Crystal record: KReCl4F2 (I4/mmm)

This crystal was modelled from NaReF6 (Fm-3m; itself a constructed crystal) by replacing Na by K, then replacing 66.7% of the F by Cl in an ordered pattern.

Structure relaxed by r2SCAN in the program VASP. Relaxed separately: PBEsol (GPAW) and the machine-learned potential SevenNet-0.

Computing times, on virtual CPUs of a shared Intel Xeon server
Method | k-points | One run
r2SCAN (VASP) | 7×7×7 | not given
r2SCAN (GPAW) | 7×7×7 | 35 min on 8 CPUs
PBEsol (GPAW) | 7×7×7 | 4.5 min on 8 CPUs
TM (VASP) | 7×7×7 | not given
SevenNet-0 | n/a | under 1 s on 1 CPU
One run is the wall time to compute the 8-atom cell from scratch, at fixed geometry with those k-points, plus any analysis of its bands, orbitals and charges, which differs between methods.

The cell's proportions changed by 22% as it relaxed. A machine-learned potential finds that this structure, once disturbed, distorts and gains at least 27 meV per atom. r2SCAN tends to overstate a metal's moments. r2SCAN often misses the gap of magnetic compounds like this one. The density of states is a broadened average over interpolated bands, and can be 20% or more from the value at the Fermi level itself. Bulk KReCl4F2 was computed with parallel spins. At its relaxed geometry under PBEsol, one antiparallel start ends about 25 meV per magnetic atom higher, and no other order was tried.

Formation energy (eV/atom): r2SCAN gives −1.588, PBEsol gives −1.447, SevenNet-0 gives −1.489
Spin moment per atom (μB): r2SCAN gives 0.25, PBEsol gives 0.25
Volume per atom (Å³): r2SCAN gives 33.29, PBEsol gives 32.99, SevenNet-0 gives 34.96
Bulk modulus (GPa): SevenNet-0 gives 9
Density of states within 0.4 eV of E_F (states/eV per atom): r2SCAN gives 0.41, PBEsol gives 0.46

It has no band gap in r2SCAN, and the states at the Fermi level are mainly Re d. The hybrid HSE06 in the program VASP has no result, as it failed a test of convergence.

At 0 K, SevenNet-0 finds a vibration that is very soft or unstable.

data_KReCl4F2
_symmetry_space_group_name_H-M 'I4/mmm'
_symmetry_Int_Tables_number 139
_cell_length_a 7.726
_cell_length_b 7.726
_cell_length_c 8.922
_cell_angle_alpha 90
_cell_angle_beta 90
_cell_angle_gamma 90
loop_
_atom_site_label
_atom_site_fract_x
_atom_site_fract_y
_atom_site_fract_z
Cl1 0.2887 0.2887 0
F1 0 0 0.2862
K1 0 0 0
Re1 0 0 0.5